Relaxed structures: I-4 Zr3Te(100) on Fm-3m Cu(100)

1 cell of Zr3Te(100) on 10 of Cu(100), with [001] along [01-3]; the film is strained by −0.1% and −0.7% in the plane and +0.6% along its normal. The learned potential PET-MAD placed the film on the substrate, for up to three pairs of terminations. DFT then relaxed up to 6 Å on each side of the interface, with the rest of the substrate held and the rest of the film rigid, and the same atoms of each slab alone.

The interface (70 Cu, 12 Te and 36 Zr atoms), relaxed in r2SCAN+rVV10:
118
Lattice="2.5239 5.0479 0 -10.0957 5.0479 0 0 0 43.2" pbc="T T F"
Cu -2.524 2.523 7.444
Cu 0 2.523 7.444
Cu -7.572 5.047 7.444
Cu -5.048 5.047 7.444
Cu -2.524 5.047 7.444
Cu 0 5.047 7.444
Cu 2.524 5.047 7.444
Cu -7.572 7.571 7.444
Cu -5.048 7.571 7.444
Cu -2.524 7.571 7.444
Cu -1.263 1.261 9.162
Cu -6.311 3.784 9.162
Cu -3.787 3.784 9.162
Cu -1.263 3.784 9.162
Cu 1.261 3.785 9.162
Cu -8.834 6.308 9.162
Cu -6.31 6.308 9.162
Cu -3.787 6.308 9.162
Cu -1.263 6.308 9.162
Cu -6.31 8.832 9.162
Cu 0.001 0.001 10.94
Cu -5.047 2.525 10.94
Cu -2.523 2.525 10.94
Cu 0.001 2.525 10.94
Cu -7.571 5.049 10.94
Cu -5.047 5.049 10.94
Cu -2.523 5.049 10.94
Cu 0.001 5.049 10.94
Cu -7.571 7.573 10.94
Cu -5.047 7.573 10.94
Cu -1.262 1.262 12.694
Cu -6.31 3.786 12.694
Cu -3.786 3.786 12.694
Cu -1.262 3.786 12.694
Cu 1.262 3.786 12.694
Cu -8.834 6.31 12.694
Cu -6.31 6.31 12.694
Cu -3.786 6.31 12.694
Cu -1.262 6.31 12.694
Cu -6.31 8.834 12.694
Cu -2.566 5.091 14.437
Cu 0.014 5.054 14.414
Cu 0.048 2.508 14.477
Cu -5.102 2.561 14.472
Cu -2.535 2.561 14.453
Cu -7.549 5.01 14.517
Cu -5.077 5.072 14.487
Cu -7.531 7.528 14.522
Cu -5.057 7.566 14.549
Cu -7.523 10.048 14.465
Cu -1.254 1.206 16.101
Cu -1.263 3.91 16.095
Cu -1.319 6.38 16.145
Cu 1.316 3.789 16.246
Cu -3.843 3.863 16.227
Cu -8.789 6.202 16.286
Cu -3.773 6.287 16.33
Cu -6.289 3.755 16.373
Cu -6.271 6.246 16.39
Cu -6.299 8.796 16.397
Cu -0.104 2.486 17.695
Cu -2.466 2.681 17.684
Cu -0.065 5.196 17.806
Cu -2.442 7.459 18.099
Cu -7.641 7.562 18.058
Cu -7.487 4.905 18.175
Cu -4.85 4.989 18.23
Cu -4.993 7.474 18.175
Cu 2.366 5.077 18.311
Cu -2.238 4.939 18.899
Zr 0.345 3.644 19.895
Zr -2.944 1.831 19.988
Te -8.333 6.232 20.304
Zr -6.377 8.449 20.37
Zr -3.595 7.124 20.598
Te -4.193 4.306 20.955
Zr -0.818 0.679 21.677
Zr -1.402 4.567 21.93
Zr -6.554 5.204 22.26
Zr -8.448 7.936 22.842
Te -5.349 7.752 23.029
Zr -3.818 2.305 23.126
Zr -3.821 5.431 23.901
Te -0.974 2.39 23.981
Zr -9.051 5.078 24.302
Zr 0.176 4.982 24.801
Zr -6.001 3.757 25.197
Zr -6.787 6.819 25.447
Te -2.047 6.414 25.972
Zr -2.594 3.515 26.141
Zr 0.224 2.117 26.616
Te -7.867 9.313 26.786
Zr -4.686 5.746 27.315
Zr -7.633 4.548 27.57
Zr -0.252 5.249 27.997
Zr -4.677 2.894 28.488
Te -1.646 2.782 28.8
Zr -7.553 7.338 28.868
Zr -0.044 0.455 29.607
Te -4.742 7.415 29.677
Zr -2.775 5.132 30.005
Zr -6.116 4.945 30.484
Zr 0.349 3.754 30.858
Zr -3.021 1.775 31.115
Te -8.333 6.391 31.656
Zr -6.38 8.559 31.924
Zr -3.611 7.111 32.398
Te -4.105 4.232 32.468
Zr -0.89 0.827 33.034
Zr -1.313 4.503 33.164
Zr -6.632 5.068 33.672
Zr -8.538 7.91 34.143
Zr -3.766 2.222 34.447
Te -5.53 7.635 34.742
Zr -3.467 5.415 35.101
Zr -9.427 5.141 35.464
Te -1.053 2.597 35.594
Zr 0.344 5.068 35.838

The strained slab of I-4 Zr3Te(100) alone (12 Te and 36 Zr atoms), relaxed in r2SCAN+rVV10:
48
Lattice="2.5239 5.0479 0 -10.0957 5.0479 0 0 0 30.24" pbc="T T F"
Zr 0.378 3.65 7.133
Te -8.06 6.367 7.257
Zr -2.784 2.006 7.382
Zr -6.323 8.684 7.821
Te -4.159 4.455 8.099
Zr -3.486 7.253 8.414
Zr -0.696 0.759 8.828
Zr -1.318 4.509 9.18
Zr -6.566 5.238 9.546
Zr -8.449 7.942 9.973
Zr -3.714 2.405 10.345
Te -5.447 7.821 10.395
Zr -3.805 5.522 11.15
Te -0.921 2.391 11.24
Zr -9.056 5.143 11.569
Zr 0.196 4.997 12.051
Zr -5.986 3.785 12.459
Zr -6.772 6.847 12.708
Te -2.033 6.442 13.234
Zr -2.58 3.543 13.402
Zr 0.238 2.145 13.877
Te -7.853 9.341 14.047
Zr -4.671 5.774 14.576
Zr -7.618 4.576 14.832
Zr -0.237 5.277 15.259
Zr -4.662 2.922 15.749
Te -1.631 2.81 16.061
Zr -7.538 7.366 16.129
Zr -0.03 0.483 16.868
Te -4.727 7.443 16.938
Zr -2.76 5.16 17.266
Zr -6.102 4.973 17.745
Zr 0.364 3.782 18.12
Zr -3.006 1.803 18.376
Te -8.318 6.419 18.918
Zr -6.365 8.586 19.185
Te -4.09 4.26 19.729
Zr -3.597 7.139 19.659
Zr -0.875 0.855 20.295
Zr -1.298 4.531 20.426
Zr -6.617 5.096 20.933
Zr -8.523 7.938 21.404
Zr -3.751 2.25 21.708
Te -5.515 7.663 22.003
Zr -3.453 5.443 22.362
Zr -9.412 5.169 22.725
Te -1.039 2.625 22.856
Zr 0.358 5.096 23.099

The interface (70 Cu, 12 Te and 36 Zr atoms), relaxed in r2SCAN+rVV10:
118
Lattice="2.5239 5.0479 0 -10.0957 5.0479 0 0 0 43.2" pbc="T T F"
Cu -2.524 2.523 7.588
Cu 0 2.523 7.588
Cu -7.572 5.047 7.588
Cu -5.048 5.047 7.588
Cu -2.524 5.047 7.588
Cu 0 5.047 7.588
Cu 2.524 5.047 7.588
Cu -7.572 7.571 7.588
Cu -5.048 7.571 7.588
Cu -2.524 7.571 7.588
Cu -1.263 1.261 9.306
Cu -6.311 3.784 9.306
Cu -3.787 3.784 9.306
Cu -1.263 3.784 9.306
Cu 1.261 3.785 9.306
Cu -8.834 6.308 9.306
Cu -6.31 6.308 9.306
Cu -3.787 6.308 9.306
Cu -1.263 6.308 9.306
Cu -6.31 8.832 9.306
Cu 0.001 0.001 11.083
Cu -5.047 2.525 11.083
Cu -2.523 2.525 11.083
Cu 0.001 2.525 11.083
Cu -7.571 5.049 11.083
Cu -5.047 5.049 11.083
Cu -2.523 5.049 11.083
Cu 0.001 5.049 11.083
Cu -7.571 7.573 11.083
Cu -5.047 7.573 11.083
Cu -1.262 1.262 12.837
Cu -6.31 3.786 12.837
Cu -3.786 3.786 12.837
Cu -1.262 3.786 12.837
Cu 1.262 3.786 12.837
Cu -8.834 6.31 12.837
Cu -6.31 6.31 12.837
Cu -3.786 6.31 12.837
Cu -1.262 6.31 12.837
Cu -6.31 8.834 12.837
Cu -2.472 2.47 14.613
Cu 0.046 2.482 14.649
Cu -2.483 5.031 14.614
Cu 0.048 5.011 14.642
Cu -7.612 5.105 14.626
Cu -5.07 5.085 14.58
Cu -7.575 7.591 14.643
Cu -5.085 7.615 14.621
Cu -2.542 7.557 14.585
Cu -10.084 5.043 14.652
Cu -3.803 3.74 16.228
Cu -6.361 3.904 16.312
Cu -3.834 6.335 16.302
Cu -1.168 3.695 16.383
Cu -1.199 6.274 16.376
Cu -1.186 1.189 16.497
Cu 1.313 3.752 16.51
Cu -8.789 6.309 16.539
Cu -6.337 6.381 16.458
Cu -6.311 8.879 16.481
Cu -2.587 4.959 17.848
Cu -5.114 2.609 17.912
Cu -2.488 2.479 18.108
Cu -5.028 5.065 18.079
Cu -4.949 7.69 18.141
Cu -9.996 5.046 18.335
Cu -0.018 4.957 18.283
Cu 0.083 2.5 18.391
Cu -7.498 7.551 18.372
Cu -7.479 5.09 18.506
Zr -1.867 6.272 19.931
Te -3.269 3.797 20.319
Zr -5.629 6.465 20.32
Zr -1.336 1.244 20.397
Zr -6.149 3.537 20.718
Te -7.511 8.834 20.872
Zr -0.477 4.011 21.21
Zr -8.551 6.226 21.396
Zr -3.528 5.71 22.508
Zr -3.1 1.983 22.674
Te -6.314 5.325 23.038
Zr -5.747 8.208 23.151
Zr 1.583 4.573 23.588
Te -0.341 2.381 23.681
Zr -5.214 2.922 24.421
Zr -1.771 4.791 24.683
Zr -8.217 6.142 25.027
Zr -4.922 6.236 25.517
Te -6.83 8.594 25.829
Zr -2.165 1.554 25.898
Zr 0.443 3.431 26.636
Te -3.79 3.849 26.706
Zr -6.797 4.053 27.035
Zr -2.417 6.316 27.513
Zr -9.746 5.695 27.941
Zr -6.826 6.904 28.191
Te 0.102 5.405 28.716
Zr -1.889 3.227 28.885
Zr -4.698 4.643 29.36
Te -4.182 7.536 29.53
Zr 1.151 2.893 30.059
Zr -8.135 4.864 30.314
Zr -1.918 6.101 30.69
Zr -1.13 1.19 31.206
Te -3.052 3.507 31.506
Zr -5.96 6.63 31.606
Zr -5.87 3.481 32.392
Te -7.578 8.941 32.383
Zr -0.5 4.012 32.806
Zr -8.74 6.367 33.244
Zr -3.455 5.627 33.581
Zr -2.936 1.915 33.912
Zr -5.613 8.367 34.371
Te -6.284 5.565 34.617
Zr 1.587 4.637 34.959
Zr -5.036 3.039 35.398
Te -0.197 2.356 35.542
Zr -1.779 4.781 35.623

The strained slab of I-4 Zr3Te(100) alone (12 Te and 36 Zr atoms), relaxed in r2SCAN+rVV10:
48
Lattice="2.5239 5.0479 0 -10.0957 5.0479 0 0 0 30.24" pbc="T T F"
Zr -1.824 6.143 7.165
Te -3.106 3.613 7.388
Zr -1.32 1.133 7.621
Zr -5.512 6.56 7.865
Te -7.58 8.7 8.251
Zr -5.831 3.307 8.539
Zr -0.519 3.986 8.821
Zr -8.675 6.123 9.243
Zr -3.382 5.57 9.82
Zr -3.001 1.914 9.962
Te -6.179 5.34 10.517
Zr -5.646 8.196 10.608
Zr 1.66 4.581 11.04
Te -0.296 2.413 11.278
Zr -5.085 2.862 11.856
Zr -1.714 4.8 12.123
Zr -8.141 6.129 12.497
Zr -4.845 6.223 12.987
Te -6.754 8.582 13.299
Zr -2.089 1.541 13.367
Zr 0.519 3.418 14.106
Te -3.714 3.837 14.176
Zr -6.72 4.04 14.505
Zr -2.341 6.303 14.983
Zr -9.67 5.682 15.411
Zr -6.749 6.891 15.661
Te 0.179 5.392 16.186
Zr -1.812 3.215 16.355
Zr -4.622 4.63 16.829
Te -4.106 7.523 17
Zr 1.227 2.88 17.529
Zr -8.058 4.851 17.784
Zr -1.842 6.088 18.16
Zr -1.054 1.177 18.676
Te -2.975 3.494 18.976
Zr -5.883 6.617 19.076
Zr -5.793 3.468 19.862
Te -7.502 8.928 19.853
Zr -0.423 3.999 20.276
Zr -8.664 6.354 20.714
Zr -3.379 5.614 21.051
Zr -2.86 1.902 21.382
Zr -5.536 8.354 21.841
Te -6.207 5.552 22.087
Zr 1.663 4.624 22.429
Zr -4.959 3.026 22.868
Te -0.12 2.343 23.012
Zr -1.702 4.768 23.093

The interface (70 Cu, 12 Te and 36 Zr atoms), relaxed in r2SCAN+rVV10:
118
Lattice="2.5239 5.0479 0 -10.0957 5.0479 0 0 0 43.2" pbc="T T F"
Cu -2.524 2.523 7.351
Cu 0 2.523 7.351
Cu -7.572 5.047 7.351
Cu -5.048 5.047 7.351
Cu -2.524 5.047 7.351
Cu 0 5.047 7.351
Cu 2.524 5.047 7.351
Cu -7.572 7.571 7.351
Cu -5.048 7.571 7.351
Cu -2.524 7.571 7.351
Cu -1.263 1.261 9.069
Cu -6.311 3.784 9.069
Cu -3.787 3.784 9.069
Cu -1.263 3.784 9.069
Cu 1.261 3.785 9.069
Cu -8.834 6.308 9.069
Cu -6.31 6.308 9.069
Cu -3.787 6.308 9.069
Cu -1.263 6.308 9.069
Cu -6.31 8.832 9.069
Cu 0.001 0.001 10.847
Cu -5.047 2.525 10.847
Cu -2.523 2.525 10.847
Cu 0.001 2.525 10.847
Cu -7.571 5.049 10.847
Cu -5.047 5.049 10.847
Cu -2.523 5.049 10.847
Cu 0.001 5.049 10.847
Cu -7.571 7.573 10.847
Cu -5.047 7.573 10.847
Cu -1.262 1.262 12.601
Cu -6.31 3.786 12.601
Cu -3.786 3.786 12.601
Cu -1.262 3.786 12.601
Cu 1.262 3.786 12.601
Cu -8.834 6.31 12.601
Cu -6.31 6.31 12.601
Cu -3.786 6.31 12.601
Cu -1.262 6.31 12.601
Cu -6.31 8.834 12.601
Cu -2.523 5.05 14.35
Cu -2.499 2.504 14.379
Cu 0.04 2.474 14.387
Cu 0.053 5.01 14.362
Cu -7.598 5.073 14.406
Cu -5.105 5.11 14.364
Cu -7.566 7.569 14.418
Cu -5.09 7.622 14.391
Cu -2.562 7.588 14.361
Cu -7.542 10.063 14.41
Cu -3.841 3.851 16.001
Cu -1.248 6.261 16.024
Cu -1.163 3.75 16.089
Cu -3.88 6.367 16.118
Cu -1.195 1.162 16.184
Cu 1.309 3.728 16.226
Cu -6.363 3.872 16.162
Cu -8.817 6.285 16.243
Cu -6.354 6.394 16.266
Cu -6.333 8.836 16.316
Cu -2.523 2.516 17.586
Cu -2.517 5.08 17.688
Cu -2.533 7.573 17.684
Cu 0.134 2.485 18.024
Cu -0.094 4.987 18.028
Cu -7.581 5.075 18.021
Cu -5.127 5.183 17.992
Cu 2.43 4.957 18.132
Cu -4.987 7.636 18.111
Cu -7.506 7.527 18.39
Te -3.682 3.723 19.584
Zr -1.546 1.675 19.87
Zr -2.588 6.314 20.113
Zr -8.748 5.592 20.396
Zr 0.632 3.68 20.557
Te -4.931 8.017 20.963
Zr -5.503 5.162 21.29
Zr -2.552 3.784 22.179
Te -0.601 5.946 22.173
Zr -7.417 7.497 22.525
Zr -0.299 1.256 22.814
Zr -3.184 7.014 23.204
Zr -7.551 4.65 23.614
Te -4.556 4.524 24.039
Zr -0.257 4.018 24.192
Zr -2.925 2.193 24.915
Te -7.575 9.146 24.924
Zr -5.608 6.863 25.253
Zr -8.95 6.676 25.732
Zr -2.525 5.489 26.16
Zr -5.834 3.503 26.409
Te -1.095 3.098 26.934
Zr 0.882 5.246 27.103
Zr -6.395 8.896 27.578
Te -6.914 5.996 27.748
Zr -3.733 2.429 28.277
Zr -4.156 6.279 28.533
Zr 0.701 1.932 28.959
Zr -1.2 4.625 29.45
Zr -6.6 4.021 29.83
Te 1.831 4.513 29.762
Te -3.789 4.098 30.639
Zr -6.663 7.234 30.569
Zr -1.854 1.789 30.939
Zr -2.644 6.691 31.477
Zr -8.798 5.466 31.858
Zr 0.444 3.505 32.088
Te -4.88 8.099 32.653
Zr -5.49 5.221 32.813
Zr -2.636 3.798 33.393
Te -0.627 5.957 33.438
Zr -7.523 7.607 33.879
Zr -0.355 1.203 34.171
Zr -3.047 6.979 34.609
Zr -7.667 4.817 34.939
Zr 0.015 3.866 35.331
Te -4.606 4.578 35.637
Zr -2.676 2.247 35.953

The strained slab of I-4 Zr3Te(100) alone (12 Te and 36 Zr atoms), relaxed in r2SCAN+rVV10:
48
Lattice="2.5239 5.0479 0 -10.0957 5.0479 0 0 0 30.24" pbc="T T F"
Te -3.683 4.043 6.663
Zr -1.661 1.817 7.423
Zr -2.426 6.593 7.643
Zr -8.93 5.552 8.239
Te -4.945 8.04 8.444
Zr 0.465 3.653 8.456
Zr -5.437 5.115 8.871
Zr -2.605 3.861 9.468
Te -0.635 6.059 9.765
Zr -7.437 7.496 10.106
Zr -0.384 1.284 10.471
Zr -3.213 7.047 10.689
Zr -7.554 4.632 11.172
Te -4.515 4.514 11.592
Zr -0.289 4.039 11.75
Zr -2.932 2.208 12.476
Te -7.586 9.149 12.493
Zr -5.619 6.866 12.822
Zr -8.96 6.679 13.301
Zr -2.535 5.492 13.729
Zr -5.845 3.506 13.978
Te -1.105 3.1 14.504
Zr 0.872 5.249 14.672
Zr -6.406 8.899 15.147
Te -6.925 5.999 15.317
Zr -3.744 2.432 15.846
Zr -4.167 6.282 16.102
Zr 0.691 1.935 16.529
Zr -1.211 4.628 17.019
Te 1.82 4.516 17.331
Zr -6.611 4.024 17.399
Zr -6.674 7.237 18.138
Te -3.8 4.101 18.208
Zr -1.864 1.792 18.508
Zr -2.654 6.694 19.046
Zr -8.808 5.469 19.427
Zr 0.433 3.508 19.657
Te -4.891 8.102 20.222
Zr -5.501 5.224 20.383
Zr -2.646 3.801 20.962
Te -0.637 5.96 21.008
Zr -7.534 7.61 21.448
Zr -0.366 1.206 21.74
Zr -3.058 6.982 22.178
Zr -7.678 4.82 22.508
Zr 0.004 3.87 22.899
Te -4.617 4.581 23.206
Zr -2.686 2.25 23.522
